Relaxed structures from a DFT study of these cases:
- bis(ethylcyclopentadienyl)ruthenium adsorbed on a full inhibitor layer of butylamine (bound by BuNH2 → C4H10N* + ½ H2; 5.6 per nm²) on bare TiN(100)
- the reaction Ru(EtCp)2 → C14H17Ru* + H* (by C-H scission, on the surface's metal atoms; Ru(EtCp)2 = bis(ethylcyclopentadienyl)ruthenium) at a full inhibitor layer of butylamine (bound by BuNH2 → C4H10N* + ½ H2; 5.6 per nm²) on bare TiN(100)
- the reaction [C4H9N]H* + Ru(EtCp)2 → [C4H9N]Ru(EtCp)* + EtCpH (Ru(EtCp)2 = bis(ethylcyclopentadienyl)ruthenium) at a full inhibitor layer of butylamine (bound by BuNH2 → C4H10N* + ½ H2; 5.6 per nm²) on bare TiN(100)
- bis(ethylcyclopentadienyl)ruthenium adsorbed on a full inhibitor layer of butylamine (bound by BuNH2 → C4H10N* + ½ H2; 5.6 per nm²), less one molecule per cell, on bare TiN(100)
- the reaction [C4H9N]H* + Ru(EtCp)2 → [C4H9N]Ru(EtCp)* + EtCpH (Ru(EtCp)2 = bis(ethylcyclopentadienyl)ruthenium) at a full inhibitor layer of butylamine (bound by BuNH2 → C4H10N* + ½ H2; 5.6 per nm²), less one molecule per cell, on bare TiN(100)

They can include metastable forms and reference structures, such as a clean host or a free molecule. Learned potentials proposed many of the starting structures, and made any amorphous part.

A slab (C50H108N89RuTi80), relaxed in r2SCAN+rVV10 with the first 80 atoms held:
328
Lattice="13.3585 0 0 0 13.3585 0 0 0 32.5" pbc="T T F"
N 0 0 6
N 6.679 0 6
Ti 4.676 0.668 6
Ti 11.355 0.668 6
N 2.672 1.336 6
N 9.351 1.336 6
Ti 0.668 2.004 6
Ti 7.347 2.004 6
N 5.343 2.672 6
N 12.023 2.672 6
Ti 3.34 3.34 6
Ti 10.019 3.34 6
N 1.336 4.008 6
N 8.015 4.008 6
Ti 6.011 4.676 6
Ti 12.691 4.676 6
N 4.008 5.343 6
N 10.687 5.343 6
Ti 2.004 6.011 6
Ti 8.683 6.011 6
N 0 6.679 6
N 6.679 6.679 6
Ti 4.676 7.347 6
Ti 11.355 7.347 6
N 2.672 8.015 6
N 9.351 8.015 6
Ti 0.668 8.683 6
Ti 7.347 8.683 6
N 5.343 9.351 6
N 12.023 9.351 6
Ti 3.34 10.019 6
Ti 10.019 10.019 6
N 1.336 10.687 6
N 8.015 10.687 6
Ti 6.011 11.355 6
Ti 12.691 11.355 6
N 4.008 12.023 6
N 10.687 12.023 6
Ti 2.004 12.691 6
Ti 8.683 12.691 6
Ti 0 0 8.112
Ti 6.679 0 8.112
N 4.676 0.668 8.112
N 11.355 0.668 8.112
Ti 2.672 1.336 8.112
Ti 9.351 1.336 8.112
N 0.668 2.004 8.112
N 7.347 2.004 8.112
Ti 5.343 2.672 8.112
Ti 12.023 2.672 8.112
N 3.34 3.34 8.112
N 10.019 3.34 8.112
Ti 1.336 4.008 8.112
Ti 8.015 4.008 8.112
N 6.011 4.676 8.112
N 12.691 4.676 8.112
Ti 4.008 5.343 8.112
Ti 10.687 5.343 8.112
N 2.004 6.011 8.112
N 8.683 6.011 8.112
Ti 0 6.679 8.112
Ti 6.679 6.679 8.112
N 4.676 7.347 8.112
N 11.355 7.347 8.112
Ti 2.672 8.015 8.112
Ti 9.351 8.015 8.112
N 0.668 8.683 8.112
N 7.347 8.683 8.112
Ti 5.343 9.351 8.112
Ti 12.023 9.351 8.112
N 3.34 10.019 8.112
N 10.019 10.019 8.112
Ti 1.336 10.687 8.112
Ti 8.015 10.687 8.112
N 6.011 11.355 8.112
N 12.691 11.355 8.112
Ti 4.008 12.023 8.112
Ti 10.687 12.023 8.112
N 2.004 12.691 8.112
N 8.683 12.691 8.112
N -0.001 0.001 10.235
Ti 4.69 0.662 10.23
Ti 11.356 0.678 10.232
N 9.349 1.338 10.239
Ti 0.657 2.009 10.228
Ti 7.346 2.01 10.232
N 5.343 2.672 10.239
Ti 3.334 3.32 10.242
Ti 10.015 3.341 10.235
N 1.336 4.007 10.237
Ti 6.003 4.677 10.238
Ti 12.691 4.682 10.235
N 10.686 5.344 10.241
Ti 2.018 6.004 10.228
Ti 8.685 6.012 10.233
N 6.68 6.678 10.238
Ti 4.677 7.348 10.228
Ti 11.349 7.35 10.236
N 2.672 8.013 10.229
Ti 0.655 8.642 10.217
Ti 7.344 8.683 10.231
N 12.023 9.352 10.232
Ti 3.375 10.005 10.213
Ti 10.018 10.009 10.235
N 1.335 10.689 10.247
N 8.016 10.687 10.238
Ti 6.011 11.357 10.232
Ti 12.65 11.37 10.221
N 4.007 12.022 10.234
Ti 2.017 12.734 10.222
Ti 8.685 12.691 10.237
N 2.674 1.339 10.251
N 12.02 2.677 10.254
N 8.012 4.011 10.257
N 4.008 5.339 10.256
N -0.001 6.671 10.256
N 9.35 8.014 10.253
N 5.35 9.351 10.252
N 10.678 12.025 10.258
N 6.683 13.357 10.252
Ti 13.355 0.007 12.223
Ti 9.346 1.337 12.225
Ti 5.337 2.671 12.226
Ti 1.334 3.997 12.222
Ti 10.688 5.344 12.227
Ti 6.679 6.683 12.222
Ti 2.671 8.019 12.214
Ti 12.026 9.35 12.22
Ti 1.333 10.692 12.208
Ti 8.011 10.684 12.222
Ti 4.008 12.012 12.219
N 4.69 0.659 12.302
N 11.353 0.675 12.336
N 0.67 2.006 12.297
N 7.348 2.009 12.326
N 3.332 3.32 12.35
N 10.019 3.341 12.327
N 12.691 4.679 12.347
N 2.009 6.006 12.32
N 8.684 6.018 12.338
N 11.363 7.347 12.326
N 4.682 7.361 12.316
N 0.678 8.694 12.317
N 7.356 8.681 12.312
N 3.322 10.02 12.333
N 10.015 10.013 12.334
N 6.006 11.344 12.341
N 8.67 12.691 12.342
N 5.994 4.678 12.356
N 12.704 11.353 12.351
N 1.999 12.684 12.373
Ti 6.674 0.014 12.589
Ti 2.67 1.307 12.578
Ti 12.02 2.669 12.581
Ti 8.016 4.015 12.586
Ti 4.001 5.358 12.585
Ti 0.006 6.688 12.577
Ti 9.353 8.022 12.595
Ti 5.339 9.353 12.584
Ti 10.693 12.024 12.572
N 6.632 0.09 14.518
N 2.758 1.228 14.509
N 12.162 2.639 14.499
N 8.07 4.026 14.511
N 3.903 5.483 14.508
N 0.147 6.825 14.513
N 9.408 8.014 14.523
N 5.384 9.292 14.507
N 10.716 12.021 14.5
H 2.072 7.582 14.633
H 0.469 3.861 14.711
H 0.218 9.462 14.725
H 9.767 5.149 14.941
H 2.973 5.401 14.91
H 4.791 8.586 14.936
H 2.712 9.77 14.907
H 12.454 13.079 14.923
H 2.405 0.404 14.981
H 8.374 1.125 14.991
H 11.541 2.042 15.038
H 7.302 3.569 14.995
H 8.721 7.43 14.992
H 11.009 9.265 14.957
H 6.888 10.64 14.988
H 9.939 11.576 14.981
H 5.767 13.177 14.979
H 5.773 6.174 15.106
H 12.754 6.514 15.119
H 4.473 2.259 15.168
C 1.142 7.584 15.232
H 1.308 11.81 15.182
H 2.975 3.149 15.324
C 13.225 3.165 15.319
C 3.402 2.141 15.428
C 9.097 4.429 15.44
C 11.746 12.403 15.431
C 7.646 0.454 15.476
C 4.901 5.655 15.534
C 10.387 8.51 15.46
C 6.299 9.848 15.475
H 0.561 2.372 15.641
C 0.795 9.042 15.559
H 9.744 3.582 15.728
H 11.082 7.713 15.78
H 7.023 9.091 15.816
C 2.057 9.866 15.783
H 12.342 11.534 15.756
H 8.232 12.936 15.805
H 5.292 4.682 15.889
C 1.796 11.341 16.045
H 12.109 4.775 16.182
H 1.431 7.081 16.169
H 2.73 11.879 16.234
H 10.637 0.64 16.347
H 6.583 2.076 16.4
H 7.956 5.965 16.419
H 4.002 7.404 16.426
H 0.147 9.087 16.442
H 9.19 10.019 16.423
H 4.967 11.28 16.375
C 12.733 3.945 16.531
H 2.619 9.436 16.618
C 7.079 1.148 16.71
H 1.272 4.919 16.74
C 8.528 5.072 16.7
C 4.389 6.428 16.746
C 9.768 9.132 16.709
C 5.601 10.443 16.697
C 11.202 13.113 16.665
C 3.3 1.713 16.885
H 1.146 11.486 16.911
H 3.809 0.748 17.024
H 6.289 0.514 17.136
H 2.242 1.538 17.128
H 12.075 3.303 17.131
H 7.798 4.38 17.14
H 9.038 8.423 17.124
H 4.923 9.688 17.115
H 13.028 0.772 17.161
H 3.527 5.89 17.164
H 10.47 12.455 17.154
H 10.3 6.129 17.309
H 7.274 11.627 17.349
H 8.89 2.102 17.364
C 0.516 4.465 17.394
H 6.257 7.233 17.436
H 11.517 10.196 17.383
H 4.937 2.898 17.615
C 12.277 0.151 17.667
H 3.387 3.708 17.662
C 9.576 5.429 17.744
C 8.12 1.44 17.78
C 3.877 2.746 17.844
C 5.441 6.614 17.829
C 10.782 9.491 17.787
C 6.572 10.901 17.777
H 1.011 3.619 17.885
H 8.635 0.509 18.043
H 10.146 4.53 18.004
H 13.006 6.371 17.957
H 12.801 12.61 18.009
H 5.887 5.641 18.065
H 11.349 8.593 18.064
H 7.18 10.047 18.097
C 0.067 5.48 18.436
H 11.128 1.767 18.553
H 3.076 10.517 18.615
H 1.814 8.124 18.724
H 5.246 12.356 18.698
H 7.027 3.008 18.817
H 8.405 6.938 18.78
H 9.562 10.988 18.779
C 11.713 0.898 18.869
H 4.477 8.238 18.914
C 7.53 2.062 19.038
C 8.975 6.032 19.007
C 10.128 10.085 19.027
C 5.876 11.509 18.988
H 12.651 5.061 19.084
H 0.895 5.802 19.073
C 4.885 7.24 19.097
C 1.496 9.036 19.21
C 2.167 10.298 19.156
H 1.444 13.241 19.192
C 3.719 2.361 19.307
H 11.049 0.254 19.453
H 12.505 1.253 19.531
H 4.206 1.405 19.518
H 6.789 1.398 19.491
H 8.29 5.329 19.489
H 4.072 6.635 19.509
H 9.428 9.376 19.479
H 5.229 10.777 19.48
H 2.662 2.254 19.569
H 9.747 6.298 19.732
H 6.596 11.868 19.728
H 8.301 2.264 19.785
H 10.871 10.353 19.78
H 5.654 7.332 19.867
C 1.426 11.248 19.933
H 4.156 3.11 19.97
C 0.337 9.193 20.032
C 1.765 12.697 20.091
H 2.854 12.797 20.126
H 12.984 8.419 20.281
C 0.294 10.552 20.476
H 12.906 10.979 21.129
Ru 2.117 9.625 21.211
H 0.053 13.343 21.261
C 1.142 13.339 21.324
H 1.472 1.014 21.437
H 4.984 9.125 21.357
H 4.714 11.88 21.689
H 3.325 7.061 21.898
C 4.097 9.165 21.973
H 1.419 12.787 22.224
C 3.222 8.072 22.262
C 3.603 10.337 22.636
C 4.283 11.667 22.672
H 3.547 12.451 22.867
C 2.178 8.559 23.109
C 2.414 9.951 23.338
H 1.352 7.981 23.495
H 6.14 10.953 23.541
C 5.383 11.715 23.735
H 5.875 12.689 23.749
H 1.797 10.609 23.934
H 4.971 11.527 24.728

A slab (C50H108N89RuTi80), relaxed in r2SCAN+rVV10 with the first 80 atoms held:
328
Lattice="13.3585 0 0 0 13.3585 0 0 0 32.5" pbc="T T F"
N 0 0 6
N 6.679 0 6
Ti 4.676 0.668 6
Ti 11.355 0.668 6
N 2.672 1.336 6
N 9.351 1.336 6
Ti 0.668 2.004 6
Ti 7.347 2.004 6
N 5.343 2.672 6
N 12.023 2.672 6
Ti 3.34 3.34 6
Ti 10.019 3.34 6
N 1.336 4.008 6
N 8.015 4.008 6
Ti 6.011 4.676 6
Ti 12.691 4.676 6
N 4.008 5.343 6
N 10.687 5.343 6
Ti 2.004 6.011 6
Ti 8.683 6.011 6
N 0 6.679 6
N 6.679 6.679 6
Ti 4.676 7.347 6
Ti 11.355 7.347 6
N 2.672 8.015 6
N 9.351 8.015 6
Ti 0.668 8.683 6
Ti 7.347 8.683 6
N 5.343 9.351 6
N 12.023 9.351 6
Ti 3.34 10.019 6
Ti 10.019 10.019 6
N 1.336 10.687 6
N 8.015 10.687 6
Ti 6.011 11.355 6
Ti 12.691 11.355 6
N 4.008 12.023 6
N 10.687 12.023 6
Ti 2.004 12.691 6
Ti 8.683 12.691 6
Ti 0 0 8.112
Ti 6.679 0 8.112
N 4.676 0.668 8.112
N 11.355 0.668 8.112
Ti 2.672 1.336 8.112
Ti 9.351 1.336 8.112
N 0.668 2.004 8.112
N 7.347 2.004 8.112
Ti 5.343 2.672 8.112
Ti 12.023 2.672 8.112
N 3.34 3.34 8.112
N 10.019 3.34 8.112
Ti 1.336 4.008 8.112
Ti 8.015 4.008 8.112
N 6.011 4.676 8.112
N 12.691 4.676 8.112
Ti 4.008 5.343 8.112
Ti 10.687 5.343 8.112
N 2.004 6.011 8.112
N 8.683 6.011 8.112
Ti 0 6.679 8.112
Ti 6.679 6.679 8.112
N 4.676 7.347 8.112
N 11.355 7.347 8.112
Ti 2.672 8.015 8.112
Ti 9.351 8.015 8.112
N 0.668 8.683 8.112
N 7.347 8.683 8.112
Ti 5.343 9.351 8.112
Ti 12.023 9.351 8.112
N 3.34 10.019 8.112
N 10.019 10.019 8.112
Ti 1.336 10.687 8.112
Ti 8.015 10.687 8.112
N 6.011 11.355 8.112
N 12.691 11.355 8.112
Ti 4.008 12.023 8.112
Ti 10.687 12.023 8.112
N 2.004 12.691 8.112
N 8.683 12.691 8.112
N 13.357 -0.001 10.234
Ti 4.678 0.665 10.232
Ti 11.354 0.669 10.232
N 9.349 1.337 10.237
Ti 0.651 2.006 10.232
Ti 7.345 2.004 10.232
N 5.343 2.672 10.237
Ti 3.337 3.327 10.231
Ti 10.019 3.34 10.233
N 1.335 4.006 10.237
Ti 6.01 4.676 10.234
Ti 12.694 4.691 10.23
N 4.01 5.339 10.249
N 10.686 5.344 10.237
Ti 2.018 6.006 10.221
Ti 8.683 6.011 10.232
N 6.681 6.679 10.238
Ti 4.677 7.344 10.228
Ti 11.345 7.354 10.235
N 2.673 8.015 10.235
Ti 0.655 8.642 10.233
Ti 7.34 8.685 10.238
N 12.024 9.35 10.238
Ti 3.376 10.005 10.219
Ti 10.02 10.013 10.235
N 8.015 10.687 10.239
Ti 6.012 11.367 10.229
Ti 12.656 11.366 10.219
N 4.005 12.023 10.232
Ti 2.013 12.73 10.225
Ti 8.688 12.688 10.232
N 6.682 0.001 10.25
N 2.669 1.342 10.254
N 12.02 2.676 10.253
N 8.014 4.007 10.256
N 0 6.674 10.252
N 9.347 8.016 10.256
N 5.351 9.353 10.254
N 1.336 10.685 10.251
N 10.68 12.02 10.255
Ti 9.35 1.328 12.219
Ti 5.335 2.669 12.221
Ti 1.337 4.004 12.22
Ti 10.688 5.349 12.222
Ti 6.675 6.68 12.223
Ti 2.679 8.009 12.22
Ti 12.027 9.348 12.228
Ti 1.341 10.683 12.224
Ti 8.013 10.687 12.225
Ti 4.002 12.026 12.218
Ti 13.349 13.356 12.219
N 4.673 0.666 12.314
N 11.347 0.656 12.321
N 0.652 2.007 12.337
N 7.341 1.997 12.331
N 3.336 3.338 12.333
N 10.019 3.338 12.335
N 6.002 4.675 12.335
N 12.697 4.685 12.329
N 2.02 6.005 12.296
N 8.68 6.007 12.329
N 4.682 7.353 12.312
N 11.354 7.351 12.31
N 7.347 8.683 12.345
N 3.333 10.016 12.349
N 10.019 10.02 12.347
N 6.012 11.363 12.314
N 12.708 11.352 12.336
N 8.685 12.69 12.324
N 0.673 8.68 12.393
N 1.994 12.685 12.357
Ti 6.681 0.005 12.58
Ti 2.665 1.333 12.592
Ti 12.025 2.688 12.576
Ti 8.018 4.013 12.583
Ti 3.999 5.356 12.573
Ti 0.019 6.679 12.576
Ti 9.354 8.015 12.586
Ti 5.331 9.374 12.576
Ti 10.688 12.013 12.589
N 2.725 1.365 14.512
N 11.975 2.718 14.499
N 8.006 3.985 14.512
N 3.968 5.498 14.493
N 0.064 6.536 14.505
N 9.435 7.918 14.508
N 5.358 9.47 14.513
N 10.801 11.997 14.525
N 6.699 13.32 14.501
H 12.446 13.236 14.694
H 2.065 10.321 14.781
H 11.064 2.481 14.881
H 4.353 2.605 14.882
H 7.202 3.516 14.924
H 12.889 5.76 14.887
H 5.657 6.649 14.896
H 8.689 7.382 14.946
H 7.19 10.37 14.922
H 5.963 12.766 14.931
H 2.033 0.822 15.02
H 8.367 1.086 15.01
H 3.115 5.237 14.98
H 11.219 8.861 15.007
H 4.526 9.173 15.015
H 9.753 4.95 15.097
H 10.203 11.374 15.061
H 0.377 3.551 15.244
H 1.5 11.966 15.163
H 1.658 7.647 15.286
H 3.219 11.565 15.268
C 11.881 12.527 15.321
C 3.713 1.891 15.425
C 4.991 5.935 15.412
C 10.51 8.14 15.444
C 6.448 9.727 15.424
C 2.209 11.184 15.444
C 7.665 0.383 15.483
C 8.976 4.301 15.529
C 12.945 2.851 15.557
H 11.098 7.22 15.611
C 0.63 7.35 15.558
H 12.594 11.733 15.616
H 0.115 1.899 15.746
H 5.639 5.099 15.721
H 0.071 8.296 15.682
H 6.998 8.804 15.677
H 4.379 1.093 15.785
H 8.284 12.894 15.829
H 9.505 3.395 15.875
H 10.691 0.661 16.303
H 2.534 3.469 16.298
H 6.559 1.995 16.385
H 3.937 7.547 16.373
H 7.924 5.934 16.456
H 5.611 11.398 16.487
C 3.108 2.596 16.635
H 9.572 9.657 16.637
C 11.458 13.287 16.577
C 7.029 1.056 16.696
H 11.945 4.35 16.736
C 4.424 6.604 16.658
C 6.012 10.404 16.721
C 8.365 4.974 16.752
H 1.26 5.71 16.788
C 10.019 8.668 16.785
H 12.322 0.5 16.934
C 12.306 3.322 16.859
C 0.647 6.615 16.893
C 2.017 10.753 16.897
H 11.41 2.713 17.035
H 1.011 10.338 17.021
H 6.209 0.42 17.06
H 2.389 1.917 17.11
H 7.525 4.356 17.099
H 3.628 5.964 17.059
H 12.985 6.262 17.093
H 9.203 8.02 17.133
H 2.713 9.942 17.133
H 4.892 3.668 17.187
H 5.18 9.833 17.152
H 6.277 7.457 17.336
H 7.976 11.049 17.285
H 8.848 1.905 17.462
H 11.903 9.393 17.52
H 9.957 12.019 17.468
H 10.181 5.795 17.559
C 4.155 3.007 17.66
C 5.461 6.848 17.743
C 7.138 10.51 17.742
C 10.949 12.414 17.716
C 8.012 1.294 17.828
H 11.599 11.537 17.82
C 9.345 5.171 17.899
C 11.092 8.737 17.861
C 2.202 11.867 17.876
H 4.704 2.114 17.97
H 0.71 3.873 17.967
H 5.91 5.89 18.023
H 2.187 7.664 17.975
H 11.543 7.745 17.986
H 7.512 9.503 17.957
H 8.443 0.331 18.115
H 0.255 2.194 18.116
C 13.206 3.21 18.077
C 1.126 7.427 18.089
H 0.604 8.388 18.11
H 9.782 4.203 18.167
H 4.409 11.933 18.204
H 0.115 12.575 18.2
C 3.438 12.345 18.415
C 1.163 12.692 18.414
H 3.056 4.614 18.617
H 4.455 8.492 18.74
H 6.959 2.925 18.804
H 10.372 0.756 18.937
C 3.571 3.69 18.888
H 8.263 6.767 18.902
H 6.478 12.236 18.892
C 4.892 7.52 18.984
C 6.757 11.191 19.05
C 10.897 13.165 19.043
C 7.396 1.955 19.053
C 8.705 5.794 19.133
H 10.078 10.201 19.102
C 10.552 9.222 19.2
C 3.164 0.084 19.286
C 1.751 0.3 19.287
H 11.903 0.032 19.406
H 2.843 3.045 19.386
C 12.476 3.516 19.378
H 12.046 4.52 19.361
H 1.318 5.688 19.38
C 0.89 6.693 19.404
H 4.106 6.906 19.433
H 6.597 1.336 19.472
H 11.656 2.811 19.539
H 7.906 5.157 19.522
H 5.91 10.692 19.528
H 4.348 3.947 19.613
H 13.178 6.581 19.595
H 9.799 8.531 19.587
H 5.661 7.684 19.742
H 3.894 0.651 19.844
H 1.224 1.056 19.849
H 8.139 2.114 19.839
H 7.593 11.18 19.754
H 10.388 12.588 19.82
H 9.434 5.938 19.933
H 11.341 9.307 19.951
Ru 2.158 11.675 20.059
H 13.143 3.457 20.242
H 1.324 7.218 20.255
H 2.989 8.877 20.346
H 0.341 9.403 20.314
C 2.493 9.675 20.874
C 1.093 9.952 20.861
H 12.217 11.579 21.141
C 3.122 10.637 21.721
C 0.844 11.089 21.695
H 4.176 10.694 21.943
C 12.861 11.658 22.021
C 2.106 11.503 22.23
H 12.961 12.725 22.24
H 2.258 12.335 22.9
H 12.067 9.879 22.98
C 12.205 10.939 23.202
H 11.228 11.369 23.429
H 12.826 11.012 24.097
